Relaxed structures from a DFT study of an adatom of Co on free-standing monolayer 2H-WSe2

They can include metastable forms and reference structures, such as a clean host or a free molecule. Learned potentials proposed many of the starting structures, and made any amorphous part.

A slab (CoSe72W36, net moment 1 μB), relaxed in HSE06:
109
Lattice="19.7233 0 0 -9.8616 17.0809 0 0 0 19" pbc="T T F"
Se 6.565 1.898 7.234
Se 9.854 1.901 7.222
Se 13.139 1.903 7.229
Se 16.412 1.913 7.241
Se -1.648 4.737 7.238
Se 4.923 4.734 7.24
Se 8.211 4.747 7.224
Se 11.498 4.75 7.22
Se 14.784 4.751 7.229
Se -3.288 7.59 7.223
Se 0.001 7.578 7.234
Se 3.286 7.586 7.228
Se 6.572 7.593 7.225
Se 9.857 7.597 7.223
Se 13.143 7.598 7.222
Se -4.928 10.438 7.223
Se -1.64 10.436 7.222
Se 1.648 10.436 7.223
Se 4.935 10.443 7.228
Se 11.501 10.447 7.233
Se 8.224 10.45 7.24
Se -3.288 13.286 7.229
Se 0.004 13.285 7.222
Se 3.299 13.292 7.233
Se -1.642 16.131 7.223
Se 1.645 16.134 7.222
Se 4.935 16.14 7.237
Se -0.02 1.851 7.337
Se 3.276 1.887 7.264
Se 1.638 4.72 7.253
Se -6.577 13.287 7.255
Se 6.593 13.303 7.252
Se 9.866 13.302 7.264
Se -8.199 16.122 7.276
Se -4.933 16.134 7.255
Se 8.249 16.174 7.339
W 6.592 0.001 8.895
W 9.862 0.001 8.883
W 13.14 0.001 8.892
W 16.377 0.055 8.922
W 1.663 2.845 8.94
W 4.932 2.839 8.911
W 8.214 2.85 8.887
W 11.493 2.854 8.884
W 14.771 2.86 8.9
W 18.003 2.871 8.922
W -3.291 5.701 8.892
W -0.005 5.686 8.907
W 3.285 5.696 8.899
W 6.573 5.696 8.889
W 9.856 5.697 8.883
W 13.137 5.702 8.884
W -4.931 8.541 8.883
W -1.645 8.54 8.886
W 1.645 8.54 8.888
W 4.93 8.541 8.887
W 8.216 8.541 8.889
W 11.501 8.543 8.887
W -6.567 11.373 8.895
W -3.282 11.384 8.886
W 0.004 11.386 8.883
W 3.288 11.387 8.887
W 6.572 11.389 8.898
W 9.869 11.391 8.91
W -8.208 14.225 8.94
W -4.918 14.227 8.907
W -1.638 14.232 8.886
W 1.644 14.237 8.885
W 4.936 14.242 8.906
W 8.228 14.217 8.939
W -6.561 17.078 8.94
W -9.754 17.02 8.996
Se 9.857 1.899 10.546
Se 8.217 4.748 10.548
Se 11.496 4.75 10.545
Se -3.291 7.599 10.549
Se 6.572 7.594 10.55
Se 9.859 7.591 10.548
Se 13.146 7.596 10.546
Se -1.638 10.437 10.546
Se 1.644 10.439 10.547
Se 0.005 13.282 10.546
Se 1.636 16.132 10.549
Se 3.306 1.904 10.598
Se 6.588 1.898 10.561
Se 13.123 1.905 10.552
Se 16.382 1.93 10.594
Se -0.026 1.999 10.623
Se -1.664 4.773 10.575
Se 1.651 4.765 10.574
Se 4.935 4.751 10.558
Se 14.774 4.765 10.552
Se -0.002 7.598 10.551
Se 3.288 7.599 10.553
Se -4.919 10.428 10.551
Se 4.925 10.435 10.552
Se 8.215 10.432 10.557
Se 11.512 10.427 10.56
Se -6.544 13.247 10.57
Se -3.269 13.275 10.555
Se 3.281 13.284 10.551
Se 6.56 13.269 10.574
Se 9.866 13.267 10.598
Se -4.882 16.125 10.57
Se -1.628 16.128 10.551
Se 4.896 16.136 10.575
Se 8.117 16.104 10.622
Se -8.05 16.036 10.694
Co -9.802 17.048 11.78

A slab (CoSe72W36, charge -1, net moment 4 μB), relaxed in HSE06:
109
Lattice="19.7233 0 0 -9.8616 17.0809 0 0 0 19" pbc="T T F"
Se 0.001 1.878 7.122
Se 3.287 1.897 7.09
Se 6.574 1.898 7.077
Se 9.862 1.898 7.073
Se 13.151 1.898 7.077
Se 16.438 1.897 7.09
Se -1.644 4.733 7.09
Se 1.645 4.733 7.09
Se 4.931 4.743 7.077
Se 8.218 4.744 7.071
Se 11.506 4.744 7.071
Se 14.793 4.743 7.077
Se -3.286 7.59 7.074
Se 0 7.585 7.08
Se 3.286 7.589 7.074
Se 6.575 7.591 7.073
Se 9.862 7.591 7.071
Se 13.149 7.591 7.073
Se -4.932 10.44 7.074
Se -1.644 10.438 7.074
Se 1.645 10.438 7.074
Se 4.932 10.44 7.074
Se 8.219 10.438 7.077
Se 11.504 10.439 7.077
Se -6.584 13.29 7.09
Se -3.292 13.288 7.08
Se 0.001 13.286 7.074
Se 3.293 13.288 7.08
Se 6.585 13.29 7.09
Se 9.862 13.286 7.09
Se -8.234 16.141 7.122
Se -4.94 16.138 7.09
Se -1.645 16.132 7.074
Se 1.646 16.132 7.074
Se 4.941 16.138 7.09
Se 8.235 16.141 7.122
W 6.58 0.002 8.737
W 9.862 -0.001 8.732
W 13.144 0.002 8.737
W 4.938 2.85 8.741
W 8.22 2.849 8.732
W 11.505 2.849 8.732
W 14.787 2.85 8.741
W 0 5.69 8.744
W 3.292 5.696 8.737
W 6.577 5.693 8.732
W 9.862 5.693 8.729
W 13.147 5.693 8.732
W 16.432 5.697 8.737
W -4.93 8.541 8.732
W -1.645 8.54 8.734
W 1.645 8.54 8.734
W 4.93 8.54 8.731
W 8.22 8.538 8.731
W 11.504 8.538 8.732
W -3.288 11.386 8.734
W 0 11.387 8.732
W 3.288 11.386 8.734
W 6.574 11.382 8.737
W 9.862 11.38 8.741
W 13.149 11.382 8.737
W -4.934 14.235 8.744
W -1.643 14.235 8.734
W 1.644 14.235 8.734
W 4.934 14.235 8.744
W 0 -0.001 8.801
W 3.294 0.016 8.758
W 16.431 0.016 8.758
W 1.661 2.843 8.758
W 18.064 2.843 8.758
W 8.229 14.221 8.758
W 11.495 14.221 8.758
Se 3.306 1.908 10.423
Se 6.584 1.9 10.396
Se 9.862 1.899 10.39
Se 13.141 1.901 10.396
Se 16.419 1.908 10.422
Se 8.221 4.745 10.39
Se 11.504 4.746 10.39
Se -1.653 4.757 10.403
Se 1.653 4.757 10.403
Se 4.938 4.751 10.396
Se 14.786 4.751 10.396
Se -3.288 7.595 10.393
Se 0 7.596 10.394
Se 3.289 7.595 10.393
Se 6.576 7.59 10.39
Se 9.862 7.589 10.39
Se 13.148 7.591 10.39
Se -4.928 10.435 10.393
Se -1.643 10.438 10.391
Se 1.644 10.438 10.391
Se 4.929 10.435 10.393
Se 8.216 10.429 10.396
Se 11.507 10.429 10.396
Se -6.568 13.27 10.403
Se -3.283 13.283 10.394
Se 0.001 13.285 10.391
Se 3.284 13.283 10.394
Se 6.569 13.27 10.403
Se 9.862 13.264 10.422
Se -8.169 16.103 10.45
Se -4.915 16.134 10.403
Se -1.639 16.131 10.393
Se 1.64 16.131 10.393
Se 4.916 16.134 10.403
Se 0.001 1.953 10.45
Se 8.17 16.103 10.45
Co 0.001 -0.001 11.929

A slab (CoSe72W36, charge +1, net moment 2 μB), relaxed in rev-vdW-DF2:
109
Lattice="19.8263 0 0 -9.9132 17.1701 0 0 0 19" pbc="T T F"
Se 9.914 1.909 7.249
Se 8.262 4.769 7.247
Se 11.566 4.769 7.247
Se 6.611 7.63 7.249
Se 9.914 7.631 7.247
Se 13.217 7.63 7.249
Se 0.001 1.882 7.344
Se 3.304 1.907 7.28
Se 6.606 1.91 7.26
Se 13.222 1.91 7.26
Se 16.524 1.907 7.28
Se -1.652 4.754 7.28
Se 1.653 4.754 7.28
Se 4.958 4.765 7.26
Se 14.87 4.764 7.26
Se -3.304 7.628 7.252
Se 0.001 7.62 7.261
Se 3.305 7.628 7.252
Se -4.959 10.494 7.252
Se -1.653 10.492 7.251
Se 1.654 10.492 7.251
Se 4.96 10.494 7.252
Se 8.266 10.494 7.26
Se 11.562 10.494 7.26
Se -6.622 13.361 7.28
Se -3.314 13.36 7.261
Se 0.001 13.356 7.251
Se 3.315 13.36 7.261
Se 6.623 13.362 7.28
Se 9.914 13.356 7.28
Se -8.283 16.229 7.344
Se -4.969 16.224 7.28
Se -1.654 16.217 7.252
Se 1.655 16.218 7.252
Se 4.97 16.224 7.28
Se 8.284 16.229 7.344
W 6.618 0.004 8.943
W 9.914 0.002 8.932
W 13.209 0.004 8.943
W 8.265 2.865 8.933
W 11.563 2.865 8.933
W 3.313 5.729 8.943
W 6.614 5.724 8.933
W 9.914 5.723 8.929
W 13.213 5.724 8.933
W 16.514 5.729 8.943
W -4.958 8.584 8.932
W -1.653 8.584 8.935
W 1.655 8.584 8.935
W 4.959 8.584 8.932
W 8.263 8.58 8.933
W 11.564 8.58 8.933
W -3.305 11.445 8.935
W 0.001 11.446 8.932
W 3.306 11.445 8.935
W 6.609 11.436 8.943
W 13.219 11.436 8.943
W -1.652 14.31 8.935
W 1.653 14.31 8.935
W 0 0 9.04
W 3.32 0.028 8.984
W 16.508 0.028 8.984
W 1.685 2.86 8.984
W 4.962 2.864 8.955
W 14.865 2.864 8.955
W 18.142 2.86 8.984
W 0.001 5.719 8.955
W 9.914 11.441 8.955
W -4.96 14.31 8.955
W 4.961 14.31 8.955
W 8.279 14.281 8.984
W 11.549 14.281 8.984
Se 6.627 1.912 10.625
Se 9.914 1.909 10.615
Se 13.2 1.912 10.625
Se -1.671 4.799 10.639
Se 1.672 4.799 10.639
Se 4.97 4.782 10.625
Se 8.266 4.772 10.615
Se 11.561 4.772 10.615
Se 14.857 4.782 10.625
Se -3.308 7.64 10.619
Se 0.001 7.64 10.622
Se 3.309 7.64 10.619
Se 6.611 7.63 10.615
Se 9.914 7.625 10.615
Se 13.217 7.63 10.615
Se -4.951 10.484 10.619
Se -1.65 10.493 10.615
Se 1.651 10.493 10.615
Se 4.952 10.484 10.619
Se 8.257 10.475 10.625
Se 11.571 10.475 10.625
Se -6.592 13.323 10.639
Se -3.296 13.35 10.622
Se 3.297 13.35 10.622
Se 6.593 13.323 10.639
Se 0.001 13.353 10.615
Se -4.921 16.218 10.639
Se -1.642 16.215 10.619
Se 1.643 16.215 10.619
Se 4.922 16.218 10.639
Se 3.335 1.925 10.669
Se 16.492 1.925 10.669
Se 0.001 2.045 10.717
Se 9.914 13.32 10.669
Se -8.141 16.147 10.717
Se 8.142 16.147 10.717
Co -9.91 17.168 11.753

A slab (CoSe72W36, net moment 3 μB), relaxed in r2SCAN+rVV10:
109
Lattice="19.7951 0 0 -9.8975 17.143 0 0 0 19" pbc="T T F"
Se 0 1.875 7.234
Se 3.297 1.903 7.185
Se 6.595 1.906 7.168
Se 9.898 1.905 7.161
Se 13.201 1.906 7.169
Se 16.499 1.903 7.185
Se -1.648 4.747 7.185
Se 1.649 4.747 7.184
Se 4.949 4.758 7.168
Se 8.248 4.762 7.16
Se 11.548 4.762 7.16
Se 14.847 4.758 7.169
Se -3.298 7.616 7.164
Se 0.001 7.61 7.169
Se 3.299 7.616 7.163
Se 6.599 7.619 7.16
Se 9.898 7.619 7.16
Se 13.197 7.619 7.161
Se -4.95 10.478 7.164
Se -1.65 10.475 7.163
Se 1.651 10.475 7.163
Se 4.951 10.478 7.163
Se 8.252 10.478 7.168
Se 11.545 10.478 7.169
Se -6.61 13.341 7.185
Se -3.307 13.338 7.169
Se 0 13.334 7.163
Se 3.308 13.338 7.169
Se 6.612 13.341 7.184
Se 9.898 13.336 7.186
Se -8.273 16.205 7.234
Se -4.962 16.197 7.185
Se -1.652 16.191 7.163
Se 1.652 16.191 7.163
Se 4.962 16.197 7.184
Se 8.274 16.205 7.234
W 6.605 0.003 8.834
W 9.898 0 8.826
W 13.191 0.003 8.834
W 4.954 2.859 8.842
W 8.251 2.859 8.827
W 11.545 2.859 8.827
W 14.842 2.859 8.842
W 0.001 5.711 8.844
W 3.305 5.718 8.834
W 6.602 5.715 8.827
W 9.898 5.714 8.824
W 13.194 5.715 8.827
W 16.491 5.718 8.835
W -4.949 8.571 8.827
W -1.649 8.571 8.829
W 1.651 8.571 8.829
W 4.95 8.571 8.826
W 8.249 8.568 8.827
W 11.547 8.568 8.827
W -3.299 11.428 8.829
W 0.001 11.428 8.827
W 3.3 11.428 8.829
W 6.599 11.422 8.834
W 9.898 11.424 8.842
W 13.198 11.422 8.835
W -4.951 14.287 8.845
W -1.649 14.286 8.829
W 1.65 14.286 8.829
W 4.952 14.287 8.844
W 0 0 8.931
W 3.306 0.022 8.864
W 16.489 0.022 8.864
W 1.672 2.852 8.863
W 18.124 2.851 8.864
W 8.264 14.269 8.864
W 11.532 14.269 8.864
Se 3.322 1.918 10.537
Se 6.61 1.908 10.5
Se 9.898 1.905 10.492
Se 13.186 1.908 10.5
Se 16.474 1.917 10.537
Se -1.661 4.779 10.51
Se 1.662 4.78 10.509
Se 4.958 4.769 10.499
Se 8.251 4.763 10.491
Se 11.544 4.763 10.492
Se 14.838 4.769 10.5
Se -3.301 7.624 10.495
Se 0.001 7.624 10.498
Se 3.302 7.624 10.495
Se 6.6 7.619 10.492
Se 9.898 7.615 10.491
Se 13.197 7.618 10.492
Se -4.945 10.471 10.495
Se -1.648 10.476 10.493
Se 1.649 10.476 10.492
Se 4.946 10.471 10.495
Se 8.246 10.464 10.5
Se 11.55 10.465 10.5
Se -6.588 13.314 10.51
Se -3.294 13.33 10.498
Se 0.001 13.332 10.493
Se 3.295 13.33 10.498
Se 6.589 13.314 10.509
Se 9.898 13.307 10.537
Se -4.927 16.192 10.51
Se -1.643 16.19 10.495
Se 1.644 16.19 10.495
Se 4.927 16.192 10.509
Se 0.001 1.994 10.585
Se -8.17 16.146 10.585
Se 8.17 16.145 10.585
Co -0.001 0 11.84

A slab (CoSe72W36, net moment 1 μB), relaxed in rev-vdW-DF2:
109
Lattice="19.8263 0 0 -9.9132 17.1701 0 0 0 19" pbc="T T F"
Se 3.293 1.901 7.345
Se 6.599 1.908 7.325
Se 9.911 1.909 7.315
Se 13.222 1.911 7.324
Se 16.522 1.909 7.339
Se -1.651 4.763 7.334
Se 1.649 4.76 7.335
Se 4.952 4.761 7.325
Se 8.257 4.767 7.315
Se 11.564 4.769 7.313
Se 14.87 4.767 7.321
Se -3.303 7.631 7.313
Se 0.001 7.626 7.319
Se 3.304 7.631 7.314
Se 6.608 7.629 7.315
Se 9.912 7.63 7.313
Se 13.217 7.631 7.313
Se -4.956 10.494 7.313
Se -1.65 10.494 7.312
Se 1.655 10.495 7.314
Se 4.96 10.495 7.315
Se 8.266 10.495 7.324
Se 11.563 10.494 7.321
Se -6.614 13.359 7.334
Se -3.308 13.358 7.319
Se 0.003 13.357 7.314
Se 3.315 13.361 7.323
Se 6.622 13.364 7.336
Se 9.914 13.354 7.339
Se -4.967 16.218 7.335
Se -1.653 16.217 7.314
Se 1.656 16.218 7.315
Se 4.971 16.223 7.336
Se -0.006 1.887 7.387
Se -8.282 16.221 7.388
Se 8.292 16.234 7.406
W 3.313 0.007 9.036
W 6.616 -0.001 9.002
W 9.914 0 8.995
W 13.212 0.002 9.003
W 16.508 0.031 9.034
W 1.662 2.865 9.036
W 4.952 2.859 9.017
W 8.259 2.862 8.998
W 11.562 2.864 8.997
W 14.868 2.867 9.015
W 18.148 2.869 9.034
W -3.31 5.732 9.001
W -0.001 5.727 9.011
W 3.307 5.73 9.002
W 6.608 5.722 8.998
W 9.911 5.722 8.995
W 13.214 5.724 8.996
W -4.956 8.585 8.993
W -1.652 8.588 8.995
W 1.654 8.588 8.996
W 4.957 8.586 8.995
W 8.261 8.581 8.997
W 11.565 8.581 8.996
W -6.604 11.437 9.001
W -3.302 11.446 8.995
W 0.002 11.448 8.994
W 3.307 11.447 8.997
W 6.608 11.441 9.003
W 9.917 11.442 9.015
W -4.954 14.306 9.011
W -1.649 14.308 8.996
W 1.654 14.31 8.997
W 4.962 14.312 9.014
W 8.281 14.28 9.035
W 11.558 14.281 9.034
W 0.025 0.015 9.09
Se 3.31 1.911 10.719
Se 6.615 1.907 10.686
Se 9.911 1.907 10.677
Se 13.206 1.911 10.685
Se 16.504 1.923 10.721
Se -1.668 4.799 10.695
Se 1.663 4.795 10.694
Se 4.959 4.776 10.686
Se 8.261 4.769 10.678
Se 11.562 4.771 10.677
Se 14.862 4.782 10.685
Se -3.306 7.641 10.678
Se 0 7.642 10.681
Se 3.306 7.64 10.68
Se 6.608 7.63 10.677
Se 9.913 7.627 10.677
Se 13.218 7.631 10.676
Se -4.949 10.487 10.678
Se -1.649 10.495 10.676
Se 1.653 10.495 10.677
Se 4.953 10.488 10.68
Se 8.258 10.481 10.685
Se 11.572 10.48 10.685
Se -6.591 13.326 10.695
Se -3.295 13.349 10.681
Se 6.6 13.331 10.696
Se 9.917 13.33 10.721
Se 0.002 13.354 10.677
Se 3.301 13.353 10.682
Se -4.929 16.213 10.694
Se -1.644 16.214 10.68
Se 1.646 16.216 10.68
Se 4.932 16.22 10.696
Se -0.015 2.049 10.795
Se -8.146 16.133 10.795
Se 8.152 16.153 10.793
Co 0.025 0.015 11.688

A slab (CoSe72W36, charge -1, net moment 2 μB), relaxed in r2SCAN+rVV10:
109
Lattice="19.7951 0 0 -9.8975 17.143 0 0 0 19" pbc="T T F"
Se -0.007 1.875 7.347
Se 3.286 1.895 7.316
Se 6.588 1.904 7.294
Se 9.895 1.903 7.284
Se 13.202 1.907 7.293
Se 16.499 1.905 7.308
Se -1.647 4.748 7.306
Se 1.646 4.742 7.312
Se 4.944 4.75 7.295
Se 8.245 4.759 7.284
Se 11.546 4.761 7.283
Se 14.846 4.757 7.291
Se -3.296 7.617 7.286
Se 0.002 7.611 7.29
Se 3.298 7.616 7.286
Se 6.598 7.616 7.284
Se 9.897 7.617 7.283
Se 13.197 7.618 7.282
Se -4.947 10.477 7.286
Se -1.647 10.476 7.285
Se 1.653 10.476 7.285
Se 4.952 10.478 7.287
Se 8.254 10.479 7.293
Se 11.545 10.477 7.291
Se -6.607 13.341 7.307
Se -3.304 13.336 7.29
Se 0.003 13.333 7.285
Se 3.311 13.338 7.292
Se 6.617 13.346 7.308
Se 9.901 13.335 7.308
Se -8.274 16.197 7.346
Se -4.966 16.194 7.311
Se -1.651 16.189 7.286
Se 1.654 16.19 7.287
Se 4.969 16.198 7.308
Se 8.289 16.214 7.371
W 9.899 -0.001 8.949
W 11.543 2.858 8.95
W 9.897 5.712 8.947
W 13.193 5.715 8.949
W -4.948 8.57 8.948
W 4.95 8.571 8.949
W 11.547 8.566 8.949
W 0.003 11.429 8.949
W 3.289 0.003 8.992
W 6.607 -0.001 8.957
W 13.194 0.001 8.956
W 16.492 0.032 8.985
W 1.65 2.843 8.991
W 4.945 2.853 8.968
W 8.248 2.856 8.951
W 14.845 2.861 8.965
W 18.127 2.852 8.986
W 0 5.715 8.967
W 3.304 5.719 8.957
W 6.599 5.712 8.951
W 16.49 5.719 8.956
W -1.646 8.572 8.951
W 1.65 8.573 8.951
W 8.248 8.566 8.95
W -3.295 11.428 8.951
W 3.301 11.429 8.951
W 6.599 11.424 8.956
W 9.902 11.424 8.965
W 13.2 11.419 8.956
W -4.946 14.282 8.967
W -1.647 14.283 8.951
W 1.652 14.284 8.951
W 4.955 14.288 8.967
W 8.275 14.265 8.985
W 11.537 14.272 8.987
W 0.038 0.019 9.051
Se 6.604 1.904 10.623
Se 9.896 1.904 10.616
Se 13.188 1.908 10.62
Se -1.661 4.782 10.631
Se 1.659 4.777 10.629
Se 4.953 4.764 10.623
Se 8.249 4.761 10.614
Se 11.544 4.763 10.614
Se 14.838 4.77 10.621
Se -3.299 7.625 10.616
Se 0.001 7.625 10.622
Se 3.301 7.625 10.617
Se 6.598 7.617 10.616
Se 9.898 7.614 10.614
Se 13.197 7.618 10.615
Se -4.942 10.471 10.616
Se -1.645 10.477 10.615
Se 1.651 10.477 10.616
Se 4.947 10.472 10.617
Se 8.248 10.465 10.621
Se 11.551 10.463 10.621
Se -6.585 13.311 10.632
Se -3.291 13.328 10.622
Se 0.003 13.331 10.616
Se 3.298 13.331 10.621
Se 6.596 13.317 10.63
Se -4.928 16.188 10.63
Se -1.642 16.187 10.617
Se 1.647 16.189 10.617
Se 4.934 16.194 10.63
Se 3.305 1.906 10.664
Se 16.479 1.919 10.663
Se 9.903 13.311 10.663
Se 8.167 16.144 10.736
Se -0.015 2.024 10.764
Se -8.149 16.116 10.766
Co 0.048 0.023 11.718

A slab (CoSe72W36, charge -1), relaxed in rev-vdW-DF2:
109
Lattice="19.8263 0 0 -9.9132 17.1701 0 0 0 19" pbc="T T F"
Se 9.913 1.907 7.345
Se 8.259 4.769 7.345
Se 11.566 4.768 7.345
Se -3.303 7.631 7.342
Se 0 7.627 7.346
Se 3.303 7.631 7.342
Se 6.609 7.631 7.345
Se 9.913 7.633 7.345
Se 13.218 7.631 7.345
Se -4.956 10.494 7.342
Se -1.652 10.493 7.341
Se 1.652 10.493 7.341
Se 4.956 10.494 7.342
Se -3.308 13.357 7.346
Se 0 13.354 7.341
Se 3.308 13.357 7.346
Se -1.654 16.215 7.342
Se 1.653 16.215 7.342
Se 0 1.888 7.395
Se 3.298 1.905 7.364
Se 6.601 1.908 7.351
Se 13.224 1.907 7.351
Se 16.527 1.904 7.364
Se -1.649 4.762 7.356
Se 1.649 4.762 7.356
Se 4.953 4.763 7.351
Se 14.873 4.763 7.351
Se 8.265 10.499 7.351
Se 11.562 10.499 7.351
Se -6.613 13.361 7.356
Se 6.613 13.361 7.356
Se 9.913 13.362 7.365
Se -8.279 16.226 7.395
Se -4.965 16.217 7.356
Se 4.964 16.217 7.356
Se 8.278 16.226 7.395
W 4.954 2.86 9.04
W 8.26 2.861 9.026
W 11.565 2.861 9.026
W 14.872 2.86 9.04
W -3.305 5.73 9.027
W 0 5.727 9.035
W 3.305 5.731 9.028
W 6.608 5.724 9.026
W 9.913 5.723 9.025
W 13.218 5.723 9.026
W -4.954 8.586 9.023
W -1.652 8.587 9.023
W 1.652 8.588 9.023
W 4.954 8.587 9.023
W 8.261 8.586 9.026
W 11.566 8.586 9.026
W -6.603 11.443 9.028
W -3.302 11.446 9.023
W 0 11.447 9.022
W 3.302 11.446 9.023
W 6.603 11.443 9.028
W 9.913 11.45 9.04
W -4.954 14.307 9.035
W -1.651 14.307 9.023
W 1.65 14.307 9.024
W 4.954 14.307 9.035
W -3.299 17.167 9.028
W -0.001 17.167 9.023
W 3.298 17.167 9.028
W 0 0 9.082
W 3.314 0.009 9.051
W 16.511 0.01 9.051
W 1.665 2.866 9.05
W 18.161 2.865 9.051
W 8.264 14.296 9.051
W 11.562 14.295 9.051
Se 3.307 1.909 10.737
Se 6.612 1.906 10.71
Se 9.913 1.905 10.705
Se 13.213 1.906 10.71
Se 16.519 1.91 10.737
Se -1.661 4.786 10.716
Se 1.661 4.787 10.717
Se 4.957 4.774 10.71
Se 8.261 4.77 10.705
Se 11.565 4.769 10.705
Se 14.869 4.774 10.71
Se -3.304 7.637 10.706
Se 0 7.638 10.707
Se 3.304 7.638 10.706
Se 6.607 7.632 10.704
Se 9.913 7.631 10.705
Se 13.22 7.632 10.704
Se -4.951 10.49 10.706
Se -1.65 10.494 10.704
Se 1.65 10.494 10.704
Se 4.951 10.49 10.706
Se 8.257 10.49 10.711
Se 11.57 10.49 10.71
Se -6.598 13.339 10.717
Se 6.598 13.339 10.717
Se -3.299 13.351 10.708
Se 0 13.352 10.704
Se 3.298 13.351 10.708
Se 9.913 13.352 10.737
Se -4.938 16.215 10.717
Se -1.648 16.213 10.707
Se 1.646 16.213 10.707
Se 4.937 16.215 10.717
Se 0 2.018 10.821
Se -8.166 16.162 10.821
Se 8.165 16.161 10.821
Co -0.001 0 11.659
